Relaxed structures from a DFT study of interstitial O near the interface of amorphous SiO2 on amorphous InGaZnO4

They can include metastable forms and reference structures, such as a clean host or a free molecule. Learned potentials proposed many of the starting structures, and made any amorphous part.

A periodic cell (Ga20In20O151Si35Zn20), relaxed in r2SCAN:
246
Lattice="11 0 0 0 11 0 0 0 26.3236" pbc="T T T"
Si 9.273 10.066 0.106
O 7.576 9.978 0.17
O 6.708 1.925 0.314
O 4.619 10.351 0.265
O 9.72 0.543 0.413
O 1.554 7.476 0.534
Zn 8.816 2.159 0.568
O 4.623 3.785 0.556
Zn 0.495 5.761 0.577
Ga 6.274 0.21 0.716
O 2.143 2.508 0.72
O 1.984 10.438 0.804
In 5.437 5.84 1.02
O 6.901 7.307 0.962
O 9.614 5.96 1.083
O 9.96 9.029 1.182
Ga 0.838 8.732 1.921
Zn 3.019 3.859 1.971
In 8.71 7.503 2.036
In 1.825 1.026 2.203
O 9.017 3.197 2.181
O 1.064 4.73 2.214
Zn 4.366 9.538 2.215
O 6.11 10.997 2.491
O 4.291 5.356 2.698
O 2.558 8.465 2.847
Ga 10.656 3.629 2.853
O 5.419 8.116 2.982
O 10.858 7.48 3.122
O 5.995 2.864 3.188
O 0.675 10.269 3.171
O 0.401 2.03 3.338
O 3.465 10.926 3.253
Zn 7.832 2.398 3.446
O 3.118 2.522 3.445
Zn 3.518 6.956 3.583
Ga 5.576 4.524 3.825
O 8.151 8.523 3.777
Zn 7.315 10.24 3.836
O 7.056 5.622 3.946
Zn 0.748 5.911 3.931
In 5.007 1.194 3.977
Ga 2.224 9.864 4.161
O 8.52 0.776 4.287
O 10.349 4.518 4.511
O 5.073 7.948 4.454
In 10.622 0.609 4.676
O 2.389 6.141 4.926
In 9.954 8.213 4.877
Zn 6.887 7.341 5.015
Ga 2.572 2.221 5.187
O 6.07 10.812 5.252
O 1.768 0.566 5.385
In 8.414 4.889 5.413
O 4.774 4.592 5.475
O 7.272 3.131 5.614
O 2.707 9.028 5.705
O 10.661 9.851 5.832
O 4.276 1.893 5.919
O 8.633 6.913 5.933
Zn 5.004 9.338 6.026
O 0.21 7.007 6.123
O 10.119 1.861 6.329
O 1.879 3.572 6.28
Ga 3.158 5.002 6.27
In 7.934 1.238 6.386
Zn 10.891 3.648 6.351
Ga 1.92 7.545 6.504
Ga 5.63 3.492 6.75
O 6.211 7.942 6.968
O 9.47 4.744 7.318
In 1.979 10.496 7.253
O 3.041 6.403 7.436
O 8.183 10.471 7.437
Ga 10.009 6.612 7.523
O 6.138 1.799 7.636
O 4.227 10.144 7.632
Ga 4.5 0.963 7.68
O 6.602 4.902 7.67
Zn 10.05 9.821 7.693
O 4.016 3.905 7.919
Ga 7.522 8.822 7.915
O 2.738 1.276 8.191
O 1.578 8.621 8.172
O 9.221 8.115 8.319
Zn 10.369 1.664 8.367
Zn 5.659 6.585 8.378
O 0.328 0.003 8.497
O 8.492 2.204 8.47
Ga 2.406 3.045 8.464
Ga 7.968 4.015 8.615
O 0.568 3.25 8.757
O 0.371 6.15 8.789
Ga 6.814 1.456 9.438
In 2.291 6.963 9.396
O 4.359 7.624 9.499
O 6.845 9.102 9.617
O 5.024 0.715 9.723
Ga 10.779 4.669 9.67
In 4.758 9.608 9.772
O 6.629 3.292 9.94
Zn 4.845 4.102 9.85
O 8.945 4.896 9.94
Zn 0.942 9.649 9.997
O 3.134 3.037 10.261
O 6.277 6.091 10.431
O 3.477 5.559 10.585
O 2.843 10.118 10.762
O 7.678 0.688 10.874
In 8.375 9.611 10.916
O 10.32 10.321 10.863
In 3.153 1.127 10.991
O 1.393 7.998 11.087
Ga 7.924 5.842 11.224
O 0.538 4.967 11.333
Ga 4.775 6.728 11.322
O 9.773 2.518 11.417
Zn 2.368 4.27 11.543
O 8.961 7.299 11.66
Ga 10.582 0.896 11.821
In 7.743 2.662 11.822
O 1.278 1.602 11.969
O 4.769 8.5 12.04
In 0.144 6.903 12.344
O 5.714 2.508 12.364
Zn 10.573 3.832 12.618
O 7.612 4.645 12.596
In 2.701 8.932 12.733
O 7.584 9.468 12.838
O 3.608 1.109 13.072
O 4.576 5.722 13.08
O 9.93 0.06 13.403
O 2.192 6.869 13.392
Si 5.114 1.533 13.549
O 2.461 4.173 13.475
Ga 5.768 9.191 13.528
O 10.232 5.498 13.641
Zn 8.517 7.883 13.557
O 5.937 0.129 13.66
Zn 7.915 0.212 13.697
O 10.41 8.39 13.68
O 1.372 10.163 13.758
In 5.961 4.22 13.907
Si 3.124 5.631 13.902
In 1.903 2.032 13.995
O 8.22 2.103 14.015
O 10.86 2.684 14.149
Si 10.834 9.886 14.134
O 6.648 7.742 14.401
O 4.096 9.202 14.511
O 5.107 2.529 14.796
Si 9.469 2.542 14.983
Si 9.766 5.451 15.189
O 8.661 6.646 15.415
O 9.1 4.024 15.546
O 3.437 5.67 15.489
O 6.364 5.295 15.552
Si 7.009 6.728 15.631
O 10.355 10.014 15.693
O 2.101 2.024 15.976
O 0.054 5.697 16.119
Si 4.073 9.685 16.076
O 9.723 1.534 16.218
O 5.397 10.588 16.283
O 2.76 10.519 16.473
O 7.902 10.751 16.513
Si 9.508 10.991 16.657
Si 3.607 5.139 17.016
Si 2.492 0.996 17.124
O 4.388 3.749 17.052
O 6.667 7.416 17.051
O 4.227 8.46 17.106
Si 6.513 0.19 17.262
O 6.328 1.795 17.389
O 2.109 5 17.637
Si 0.583 5.527 17.624
Si 4.973 2.538 17.918
Si 5.277 7.51 17.884
O 3.812 1.414 17.986
O 4.483 6.114 17.978
O 1.313 0.887 18.22
O 9.963 10.722 18.176
O 0.512 7.007 18.291
O 10.619 4.525 18.458
O 6.437 10.563 18.759
Si 10.957 0.676 19.033
O 10.124 2.043 19.233
O 5.741 8.093 19.335
O 5.35 3.113 19.394
O 2.549 8.105 19.606
Si 10.379 3.546 19.72
Si 1.096 7.393 19.732
Si 5.834 9.62 19.918
O 4.296 9.956 20.323
O 3.134 4.104 20.415
O 0.297 0.039 20.469
O 0.12 8.416 20.52
Si 4.71 3.88 20.643
O 9.115 4.03 20.622
O 1.27 6.042 20.59
O 0.679 3.51 20.674
O 5.326 5.368 20.867
Si 3.296 8.812 20.865
Si 1.769 4.602 21.093
O 6.662 9.791 21.292
Si 0.591 9.734 21.354
O 4.026 7.638 21.728
O 2.157 9.554 21.741
O 4.935 3.012 21.988
Si 5.027 6.413 22.064
Si 8.817 3.949 22.205
O 6.462 7.031 22.434
O 7.521 3.041 22.504
O 1.932 4.741 22.692
O 10.805 9.874 22.741
O 8.559 5.443 22.797
O 8.899 8.082 22.767
Si 6.705 10.39 22.814
O 6.037 0.86 22.899
Si 6.082 2.462 22.977
O 10.135 3.43 22.987
Si 7.899 6.875 23.116
O 8.289 10.62 23.126
O 4.395 5.556 23.318
Si 9.406 9.494 23.405
Si 2.949 5.053 23.896
O 6.023 9.43 23.911
O 5.739 2.967 24.479
Si 10.544 3.48 24.558
O 7.68 6.878 24.73
O 0.707 2.384 24.82
O 2.968 3.676 24.767
O 2.433 6.328 24.772
O 9.634 9.385 24.997
O 2.939 0.912 25.118
O 10.893 4.971 25.145
O 2.834 9.081 25.105
O 9.119 3.218 25.328
Si 2.217 2.375 25.423
In 6.332 8.366 25.592
In 8.7 5.305 25.726
Si 2.783 7.571 25.754
Si 3.066 10.485 25.919
Si 5.918 3.26 26.059
O 6.857 4.578 26.317
O 4.343 7.336 26.272

A periodic cell (Ga20In20O151Si35Zn20, charge +2, net moment 2 μB), relaxed in r2SCAN:
246
Lattice="11 0 0 0 11 0 0 0 26.3236" pbc="T T T"
O 6.85 4.566 0.018
O 4.731 10.312 0.005
O 7.563 9.954 0.09
Si 9.248 10.091 0.078
O 6.683 1.907 0.423
O 9.671 0.538 0.521
O 1.507 7.474 0.5
Zn 8.806 2.171 0.614
O 4.612 3.759 0.573
Zn 0.42 5.751 0.574
Ga 6.25 0.162 0.699
O 2.154 2.475 0.722
O 2.003 10.383 0.765
In 5.364 5.805 0.909
O 9.493 6.026 0.949
O 9.91 9.027 1.161
O 6.506 7.606 1.288
Ga 0.744 8.748 1.791
In 8.602 7.516 1.929
O 3.651 8.502 1.857
Zn 3.017 3.843 1.958
In 1.946 0.955 2.163
O 9.073 3.225 2.211
O 1.073 4.702 2.18
O 6.196 10.725 2.479
Zn 5.53 8.871 2.585
O 4.367 5.384 2.709
O 2.727 8.183 2.76
Ga 10.74 3.546 2.866
O 10.948 7.437 3.039
O 6.021 2.75 3.197
O 0.807 10.119 3.158
O 3.524 10.845 3.24
O 0.479 1.929 3.311
O 3.165 2.506 3.429
Zn 7.881 2.441 3.46
O 8.162 8.513 3.699
Ga 5.615 4.435 3.784
O 7.073 5.571 3.922
Zn 0.832 5.876 3.869
Zn 7.529 10.302 3.935
In 5.046 1.067 3.966
Zn 3.864 6.857 3.984
O 8.604 0.846 4.298
Ga 2.29 10 4.262
O 5.254 8.102 4.354
O 10.449 4.457 4.518
In 10.669 0.616 4.709
In 10.013 8.159 4.77
O 2.435 6.086 4.938
Zn 6.919 7.305 5.027
Ga 2.627 2.209 5.163
In 8.499 4.866 5.334
O 6.201 10.828 5.288
O 1.806 0.539 5.426
O 4.802 4.574 5.448
O 7.316 3.139 5.62
O 2.738 8.95 5.65
O 8.677 6.891 5.847
O 10.617 9.822 5.758
O 4.309 1.837 5.901
Zn 5.097 9.292 6.01
O 0.232 6.977 6.074
O 1.911 3.518 6.296
Ga 3.195 4.949 6.319
In 7.954 1.243 6.416
O 10.145 1.837 6.371
Zn 10.918 3.627 6.401
Ga 1.926 7.505 6.498
Ga 5.683 3.501 6.736
O 6.281 7.927 7.003
O 9.462 4.738 7.298
In 2.057 10.456 7.305
O 3.077 6.393 7.434
Ga 10.026 6.597 7.476
O 8.226 10.496 7.496
Zn 10.091 9.789 7.64
O 4.272 10.135 7.59
Ga 4.538 0.961 7.661
O 6.16 1.826 7.653
O 6.582 4.884 7.731
O 4.022 3.88 7.889
Ga 7.566 8.839 7.954
O 1.581 8.587 8.13
O 2.78 1.25 8.24
O 9.257 8.093 8.278
Zn 10.373 1.623 8.399
Ga 2.402 3.028 8.436
Zn 5.686 6.61 8.4
O 8.502 2.211 8.522
O 0.36 10.967 8.484
Ga 7.988 4.025 8.619
O 0.564 3.235 8.741
O 0.399 6.122 8.738
In 2.292 6.962 9.387
Ga 6.827 1.468 9.467
O 4.355 7.649 9.5
O 5.046 0.71 9.727
Ga 10.792 4.671 9.659
O 6.87 9.118 9.651
Zn 4.846 4.128 9.801
In 4.782 9.617 9.788
O 8.956 4.928 9.929
O 6.613 3.286 10.013
Zn 0.901 9.645 10.007
O 3.132 3.052 10.237
O 6.283 6.128 10.429
O 3.493 5.566 10.56
O 2.83 10.108 10.735
O 10.275 10.358 10.831
In 3.082 1.12 10.885
O 7.639 0.728 10.961
In 8.35 9.633 10.999
O 1.378 8.011 11.072
Ga 7.944 5.902 11.189
O 0.548 4.997 11.315
Ga 4.766 6.759 11.301
O 9.796 2.566 11.403
Zn 2.379 4.285 11.523
O 8.953 7.358 11.672
Ga 10.541 0.915 11.803
In 7.788 2.699 11.845
O 1.251 1.591 11.925
O 4.762 8.521 12.048
In 0.141 6.927 12.346
O 5.717 2.623 12.52
Zn 10.615 3.868 12.622
O 7.643 4.698 12.566
In 2.682 8.952 12.734
O 7.564 9.477 12.929
O 3.59 1.118 12.99
O 4.545 5.75 13.061
O 9.909 0.082 13.391
O 2.439 4.168 13.448
O 2.175 6.879 13.388
Si 5.059 1.48 13.521
O 10.231 5.529 13.638
Zn 8.526 7.889 13.604
Ga 5.739 9.159 13.569
O 5.908 0.138 13.683
O 10.425 8.425 13.681
Zn 7.905 0.212 13.803
O 1.364 10.232 13.754
In 1.834 1.963 13.944
In 6.009 4.406 13.85
Si 3.089 5.624 13.893
O 8.194 2.126 14
O 10.841 2.699 14.145
Si 10.827 9.925 14.137
O 6.601 7.694 14.413
O 4.047 9.214 14.514
O 5.094 2.624 14.695
Si 9.441 2.575 14.973
Si 9.769 5.475 15.189
O 8.66 6.675 15.41
O 9.069 4.058 15.514
O 3.437 5.629 15.471
O 6.391 5.271 15.593
Si 7.008 6.727 15.667
O 10.342 10.06 15.691
O 2.279 1.968 15.877
O 0.05 5.681 16.124
Si 4.017 9.66 16.099
O 9.68 1.57 16.206
O 5.331 10.593 16.258
O 7.857 10.778 16.416
Si 9.465 0.027 16.644
O 2.703 10.466 16.558
O 4.392 3.693 17.009
Si 3.588 5.085 17
Si 2.457 0.986 17.125
O 6.658 7.396 17.082
O 4.221 8.415 17.087
Si 6.475 0.167 17.227
O 6.262 1.767 17.367
O 2.09 4.908 17.607
Si 0.583 5.502 17.632
Si 5.249 7.468 17.899
O 3.745 1.405 18.039
Si 4.928 2.509 17.957
O 4.461 6.064 17.959
O 1.17 1.024 18.098
O 9.867 10.79 18.175
O 0.594 6.993 18.261
O 10.574 4.557 18.483
O 6.437 10.5 18.694
Si 10.879 0.753 19.015
O 10.014 2.095 19.297
O 5.705 8.057 19.343
O 5.328 3.105 19.409
O 2.604 8.096 19.613
Si 1.148 7.386 19.715
Si 10.305 3.605 19.767
Si 5.848 9.594 19.895
O 4.33 9.962 20.341
O 0.317 0.058 20.394
O 3.091 4.02 20.405
O 0.149 8.42 20.455
O 1.305 6.035 20.578
O 0.626 3.514 20.679
Si 4.668 3.864 20.662
O 9.099 4.181 20.717
O 5.229 5.374 20.865
Si 3.313 8.829 20.881
Si 1.747 4.574 21.083
O 6.736 9.794 21.221
Si 0.589 9.748 21.287
O 2.15 9.588 21.708
O 4.025 7.668 21.778
O 4.918 3.025 22.021
Si 4.981 6.404 22.087
Si 8.795 3.994 22.295
O 6.453 6.943 22.445
O 7.498 3.073 22.521
O 1.899 4.684 22.681
O 10.767 9.858 22.652
Si 6.715 10.383 22.75
O 6.046 0.853 22.846
O 8.868 8.046 22.9
Si 6.074 2.449 22.983
O 10.123 3.421 23.012
O 8.511 5.417 23.122
O 8.282 10.614 23.129
O 4.34 5.552 23.341
Si 7.807 6.904 23.273
Si 9.411 9.504 23.404
O 6.004 9.371 23.766
Si 2.892 5.026 23.89
O 5.758 2.901 24.518
Si 10.534 3.401 24.582
O 2.297 6.294 24.732
O 0.695 2.312 24.836
O 2.94 3.659 24.781
O 7.501 6.959 24.888
O 9.732 9.484 24.985
O 2.943 0.884 25.12
O 2.824 9.044 25.059
O 10.871 4.888 25.189
O 9.089 3.137 25.322
Si 2.214 2.335 25.42
In 8.673 5.245 25.576
In 6.078 8.489 25.57
Si 2.718 7.536 25.681
Si 3.111 10.437 25.882
Si 5.917 3.22 26.09
O 4.311 7.196 26.055

A periodic cell (Ga20In20O151Si35Zn20), relaxed in r2SCAN:
246
Lattice="11 0 0 0 11 0 0 0 26.3236" pbc="T T T"
O 6.841 4.573 0.009
O 4.748 10.332 0.025
O 7.577 9.975 0.119
Si 9.256 10.079 0.085
O 6.714 1.915 0.396
O 9.716 0.54 0.451
O 4.609 3.739 0.549
O 1.478 7.498 0.472
Zn 8.831 2.163 0.606
Zn 0.43 5.778 0.57
Ga 6.268 0.179 0.7
O 2.128 2.5 0.732
O 2.078 10.418 0.815
In 5.338 5.823 0.927
O 9.517 6.024 0.98
O 6.579 7.506 1.186
O 9.904 9.029 1.176
Ga 0.73 8.732 1.845
Zn 3.033 3.839 1.971
In 8.576 7.509 1.96
O 3.584 8.058 2.098
In 1.914 0.978 2.192
O 9.088 3.224 2.194
O 1.089 4.747 2.187
O 6.157 10.818 2.486
O 4.37 5.292 2.709
Zn 4.91 9.325 2.732
Ga 10.733 3.617 2.874
O 2.36 8.29 2.911
O 10.83 7.45 3.068
O 0.709 10.247 3.146
O 6.05 2.781 3.178
O 3.576 10.781 3.295
O 0.5 2.025 3.352
O 3.183 2.437 3.41
Zn 7.905 2.451 3.466
O 8.144 8.527 3.725
Ga 5.65 4.45 3.801
Zn 3.865 6.884 3.824
O 7.075 5.62 3.929
Zn 0.848 5.957 3.863
Zn 7.47 10.292 3.902
In 5.045 1.148 4.002
Ga 2.238 9.882 4.176
O 8.598 0.826 4.265
O 5.193 8.191 4.386
O 10.414 4.532 4.509
In 10.67 0.617 4.674
In 9.962 8.178 4.82
O 2.47 6.133 4.912
Zn 6.874 7.37 4.981
Ga 2.59 2.197 5.159
O 6.202 10.875 5.293
O 1.791 0.536 5.379
O 4.811 4.569 5.45
In 8.467 4.915 5.381
O 7.321 3.154 5.593
O 2.662 9.002 5.696
O 10.592 9.842 5.782
O 4.283 1.862 5.904
O 8.634 6.931 5.902
Zn 5.08 9.308 6.024
O 0.226 6.991 6.094
O 1.907 3.55 6.247
O 10.149 1.864 6.325
Zn 10.918 3.656 6.339
Ga 3.192 4.972 6.278
In 7.953 1.24 6.381
Ga 1.926 7.517 6.505
Ga 5.678 3.514 6.751
O 6.265 7.928 7.008
O 9.491 4.756 7.305
In 2.03 10.472 7.262
O 3.041 6.378 7.438
Ga 10.034 6.618 7.507
O 8.195 10.506 7.508
O 6.16 1.828 7.62
O 4.268 10.138 7.588
Ga 4.534 0.962 7.662
O 6.625 4.906 7.684
Zn 10.07 9.828 7.662
O 4.033 3.896 7.899
Ga 7.561 8.829 7.939
O 2.771 1.262 8.191
O 1.597 8.607 8.174
O 9.262 8.12 8.306
Zn 10.396 1.659 8.353
Zn 5.713 6.599 8.411
O 8.52 2.211 8.463
Ga 2.429 3.031 8.457
O 0.357 10.996 8.47
Ga 7.996 4.019 8.612
O 0.593 3.252 8.742
O 0.391 6.151 8.777
Ga 6.851 1.453 9.419
In 2.31 6.956 9.397
O 4.372 7.623 9.503
O 6.869 9.074 9.643
O 5.059 0.704 9.69
Ga 10.8 4.672 9.658
Zn 4.87 4.098 9.847
In 4.786 9.603 9.764
O 6.653 3.286 9.934
O 8.966 4.906 9.935
Zn 0.949 9.64 9.983
O 3.158 3.031 10.25
O 6.288 6.086 10.44
O 3.495 5.55 10.58
O 2.861 10.114 10.742
O 10.334 10.326 10.847
O 7.693 0.686 10.87
In 8.389 9.617 10.937
In 3.164 1.121 10.973
O 1.403 7.999 11.087
Ga 7.94 5.838 11.227
O 0.553 4.969 11.323
Ga 4.783 6.725 11.329
O 9.78 2.522 11.408
Zn 2.381 4.262 11.532
O 8.97 7.298 11.668
Ga 10.586 0.899 11.81
In 7.748 2.653 11.82
O 1.285 1.602 11.952
O 4.771 8.496 12.045
In 0.151 6.905 12.343
O 5.714 2.503 12.352
Zn 10.584 3.835 12.607
O 7.618 4.638 12.592
In 2.701 8.933 12.728
O 7.59 9.464 12.856
O 3.608 1.101 13.056
O 4.574 5.715 13.081
O 9.93 0.06 13.391
O 2.193 6.864 13.389
Si 5.112 1.529 13.538
O 2.459 4.163 13.463
Ga 5.76 9.19 13.534
O 10.238 5.499 13.635
Zn 8.52 7.878 13.566
O 5.934 0.125 13.65
Zn 7.913 0.203 13.725
O 10.417 8.393 13.684
O 1.373 10.173 13.754
In 5.961 4.212 13.898
Si 3.119 5.62 13.898
In 1.902 2.02 13.982
O 8.217 2.099 14.005
O 10.859 2.685 14.137
Si 10.835 9.893 14.131
O 6.628 7.736 14.399
O 4.073 9.212 14.508
O 5.102 2.523 14.785
Si 9.466 2.548 14.967
Si 9.758 5.452 15.178
O 8.65 6.646 15.397
O 9.086 4.027 15.525
O 6.36 5.282 15.545
O 3.419 5.647 15.488
Si 6.994 6.719 15.623
O 10.352 10.029 15.69
O 2.101 2.012 15.962
O 0.036 5.687 16.121
Si 4.045 9.689 16.076
O 9.716 1.549 16.209
O 5.366 10.599 16.265
O 2.729 10.51 16.504
O 7.883 10.768 16.459
Si 9.49 0.007 16.642
Si 3.583 5.115 17.015
O 6.65 7.396 17.047
Si 2.457 0.999 17.133
O 4.381 3.735 17.062
O 4.219 8.456 17.093
Si 6.498 0.186 17.235
O 6.303 1.785 17.393
O 2.083 4.95 17.63
Si 0.567 5.51 17.625
Si 4.95 2.522 17.936
Si 5.256 7.496 17.875
O 3.776 1.409 18.003
O 4.447 6.108 17.969
O 1.25 0.938 18.209
O 9.912 10.757 18.171
O 0.545 6.998 18.274
O 10.572 4.545 18.473
O 6.447 10.528 18.715
Si 10.9 0.713 19.038
O 10.047 2.07 19.273
O 5.727 8.073 19.324
O 5.338 3.087 19.413
O 2.58 8.104 19.595
Si 10.319 3.58 19.747
Si 1.132 7.382 19.714
Si 5.851 9.603 19.892
O 4.322 9.96 20.318
O 3.102 4.014 20.422
O 0.254 0.04 20.454
O 0.142 8.403 20.485
O 1.316 6.029 20.568
O 0.636 3.509 20.669
Si 4.682 3.848 20.661
O 9.099 4.13 20.688
O 5.247 5.357 20.862
Si 3.31 8.825 20.857
Si 1.752 4.571 21.084
O 6.711 9.781 21.24
Si 0.586 9.728 21.32
O 4.027 7.659 21.74
O 2.158 9.585 21.699
O 4.932 3.002 22.016
Si 4.984 6.398 22.073
Si 8.8 3.969 22.271
O 6.449 6.949 22.434
O 7.513 3.035 22.508
O 1.886 4.694 22.682
O 10.803 9.814 22.71
O 8.873 8.035 22.848
Si 6.729 10.363 22.772
O 6.054 0.832 22.871
Si 6.085 2.432 22.986
O 10.13 3.413 23
O 8.512 5.406 23.035
O 8.309 10.602 23.1
Si 7.823 6.882 23.234
O 4.328 5.552 23.318
Si 9.412 9.472 23.408
O 6.058 9.355 23.816
Si 2.878 5.055 23.892
O 5.766 2.904 24.507
Si 10.534 3.424 24.574
O 2.294 6.338 24.708
O 0.7 2.336 24.829
O 2.927 3.692 24.788
O 7.552 6.931 24.843
O 9.69 9.425 24.992
O 2.954 0.916 25.131
O 2.827 9.08 25.083
O 10.869 4.912 25.171
O 9.094 3.156 25.318
Si 2.213 2.362 25.434
In 8.671 5.26 25.624
In 6.128 8.45 25.624
Si 2.724 7.562 25.697
Si 3.137 10.468 25.904
O 4.317 7.197 26.014
Si 5.927 3.227 26.084

A periodic cell (Ga20In20O151Si35Zn20, charge -2), relaxed in r2SCAN:
246
Lattice="11 0 0 0 11 0 0 0 26.3236" pbc="T T T"
O 6.794 4.585 0.072
O 7.55 10.007 0.21
Si 9.228 10.097 0.158
O 4.577 10.47 0.292
O 6.662 1.935 0.449
O 1.384 7.601 0.392
O 9.704 0.553 0.529
O 4.524 3.766 0.505
Zn 0.485 5.877 0.529
Zn 8.771 2.159 0.695
O 1.997 2.504 0.663
Ga 6.222 0.196 0.769
O 1.863 10.409 0.758
In 5.273 5.958 0.882
O 9.6 5.968 1.129
O 6.772 7.425 1.162
O 9.902 9.013 1.199
O 3.732 7.689 1.31
Ga 0.81 8.943 1.606
Zn 2.952 3.916 1.859
In 8.604 7.476 2.149
In 1.719 1.069 2.161
O 1.041 4.845 2.249
O 9.069 3.147 2.31
Zn 4.5 9.337 2.321
O 6.019 10.851 2.546
O 4.262 5.352 2.655
Ga 10.636 3.799 2.981
O 1.718 8.305 3.118
O 0.491 10.566 3.057
O 3.316 10.755 3.12
O 3.114 2.471 3.237
O 5.976 2.908 3.198
Zn 3.298 7.059 3.293
O 10.2 7.285 3.435
O 0.558 2.296 3.612
Zn 7.809 2.592 3.644
In 4.819 1.218 3.745
Ga 5.524 4.58 3.779
Zn 0.639 6.165 3.888
O 7.877 8.637 3.924
O 7.011 5.714 4.003
O 4.778 8.228 3.964
Ga 1.958 9.887 4.118
Zn 7.156 10.386 4.124
O 8.419 0.863 4.398
O 10.164 4.644 4.61
Zn 6.423 7.466 4.638
In 10.565 0.708 4.651
O 2.305 6.256 4.878
Ga 2.366 2.317 4.959
In 9.687 8.345 5.067
O 1.804 0.594 5.328
O 5.597 10.92 5.312
O 4.787 4.787 5.464
O 7.279 3.229 5.641
In 8.257 5.159 5.628
O 4.244 2.167 5.669
O 2.583 9.084 5.677
Zn 4.65 9.154 5.765
O 10.761 9.919 5.783
O 1.836 3.659 6.129
Ga 3.083 5.058 6.116
O 0.117 7.12 6.245
O 10.175 1.931 6.335
Zn 10.841 3.778 6.282
O 8.495 7.182 6.422
In 8.029 1.364 6.497
Ga 1.866 7.577 6.462
O 5.988 7.889 6.64
Ga 5.553 3.516 6.68
Ga 4.625 0.779 6.916
O 8.176 10.272 6.939
In 1.974 10.542 7.239
O 9.467 4.848 7.396
O 3.091 6.441 7.36
O 4.22 10.075 7.526
O 6.088 1.704 7.597
O 6.595 4.919 7.617
Ga 7.52 8.61 7.558
Zn 10.015 9.95 7.638
Ga 10.031 6.756 7.719
O 2.98 1.265 7.925
O 4.046 3.975 7.898
Zn 5.261 6.56 7.914
O 1.634 8.634 8.212
Zn 10.45 1.758 8.359
O 8.536 2.225 8.416
Ga 2.564 2.939 8.443
O 0.339 0.06 8.478
Ga 7.952 4.012 8.599
O 9.293 8.325 8.567
O 0.714 3.251 8.73
O 0.391 6.158 8.888
O 6.819 9.085 9.241
Ga 6.603 1.377 9.439
In 2.33 6.939 9.392
O 4.417 7.532 9.448
In 4.747 9.557 9.558
Ga 10.834 4.602 9.662
Zn 4.899 4.151 9.819
O 6.623 3.222 9.881
O 5.062 0.541 10.027
O 8.989 4.734 9.983
Zn 0.982 9.569 9.968
O 3.229 2.93 10.246
In 8.421 9.489 10.523
O 3.49 5.513 10.579
O 6.325 5.922 10.564
O 7.782 0.624 10.659
O 2.846 10.028 10.739
O 10.371 10.21 10.837
In 3.275 1.023 11.053
O 1.437 7.907 11.112
O 0.591 4.846 11.337
Ga 7.992 5.715 11.264
Ga 4.833 6.656 11.295
O 9.884 2.38 11.387
Zn 2.424 4.162 11.507
O 9.09 7.132 11.62
In 7.839 2.557 11.693
Ga 10.69 0.76 11.793
O 1.381 1.47 11.998
O 4.78 8.385 12.043
O 5.838 2.401 12.352
In 0.211 6.786 12.353
O 7.587 9.38 12.482
Zn 10.601 3.73 12.61
O 7.777 4.476 12.617
In 2.745 8.839 12.698
O 3.723 1.044 13.147
O 4.646 5.612 13.075
Zn 8.028 0.092 13.387
O 2.26 6.77 13.39
Zn 8.581 7.929 13.363
Ga 5.84 9.132 13.429
O 10.024 10.941 13.388
O 2.537 4.075 13.454
O 6.075 0.032 13.644
Si 5.256 1.449 13.563
O 10.334 5.39 13.671
O 10.452 8.287 13.7
O 1.442 10.021 13.818
O 8.317 1.956 13.934
In 6.091 4.144 13.877
Si 3.198 5.533 13.884
In 1.985 1.975 14.001
O 10.933 2.585 14.136
Si 10.894 9.774 14.164
O 6.87 7.819 14.381
O 4.208 9.165 14.504
O 5.3 2.452 14.807
Si 9.522 2.426 14.932
Si 9.83 5.34 15.204
O 9.129 3.908 15.495
O 6.387 5.356 15.456
O 3.47 5.593 15.481
O 8.764 6.541 15.48
Si 7.134 6.734 15.594
O 10.376 9.929 15.713
O 2.179 2.001 15.988
Si 4.171 9.683 16.052
O 9.788 1.458 16.2
O 0.116 5.539 16.157
O 5.446 10.65 16.286
O 2.839 10.494 16.459
O 7.949 10.725 16.618
Si 9.555 10.934 16.68
Si 3.687 5.106 17.009
O 6.755 7.412 17.016
Si 2.562 0.961 17.125
O 4.477 3.718 17.05
O 4.334 8.476 17.109
Si 6.554 0.198 17.308
O 6.383 1.801 17.517
O 2.208 4.968 17.678
Si 0.669 5.46 17.657
O 4.575 6.101 17.938
Si 5.374 7.495 17.86
O 3.857 1.394 18.015
Si 5.001 2.534 17.989
O 1.385 0.835 18.221
O 10.043 10.701 18.201
O 0.576 6.958 18.288
O 10.736 4.481 18.543
O 6.432 10.537 18.781
Si 0.039 0.652 19.055
O 10.239 2.03 19.283
O 5.828 8.045 19.327
O 5.243 3.155 19.473
Si 1.099 7.375 19.747
O 2.592 8.004 19.651
Si 10.454 3.525 19.811
Si 5.875 9.565 19.932
O 4.332 9.868 20.337
O 0.384 0.05 20.507
O 0.138 8.464 20.457
O 9.126 3.991 20.62
O 3.11 4.275 20.626
O 1.143 6.071 20.684
O 0.697 3.534 20.846
Si 4.674 3.921 20.763
Si 3.337 8.733 20.901
O 5.411 5.35 21.007
Si 1.712 4.699 21.296
O 6.72 9.759 21.285
Si 0.64 9.72 21.367
O 4.062 7.593 21.791
O 2.197 9.498 21.751
O 4.857 2.984 22.064
Si 8.78 3.996 22.199
Si 5.03 6.37 22.219
O 7.43 3.179 22.494
O 8.613 5.524 22.708
O 6.434 7.004 22.672
O 6.114 0.892 22.81
O 8.87 8.149 22.808
O 10.878 9.818 22.767
Si 6.822 10.441 22.774
O 1.805 4.946 22.889
Si 6.062 2.48 23.008
O 10.03 3.398 23.022
O 8.418 10.726 22.987
Si 7.944 6.895 23.204
O 4.296 5.475 23.364
Si 9.439 9.553 23.411
O 6.237 9.529 23.935
Si 2.908 5.016 24.09
O 5.776 2.896 24.542
Si 10.455 3.411 24.589
O 2.922 3.491 24.665
O 0.604 2.287 24.77
O 7.854 6.871 24.827
O 9.606 9.513 25.009
O 2.826 0.817 25.103
O 10.825 4.886 25.178
O 2.968 8.986 25.219
O 2.558 6.05 25.303
Si 2.114 2.276 25.376
O 9.042 3.134 25.382
O 4.717 7.131 25.521
In 6.406 8.341 25.568
In 8.686 5.221 25.845
Si 3.057 10.427 25.945
Si 5.879 3.252 26.125
Si 3.036 7.535 26.065
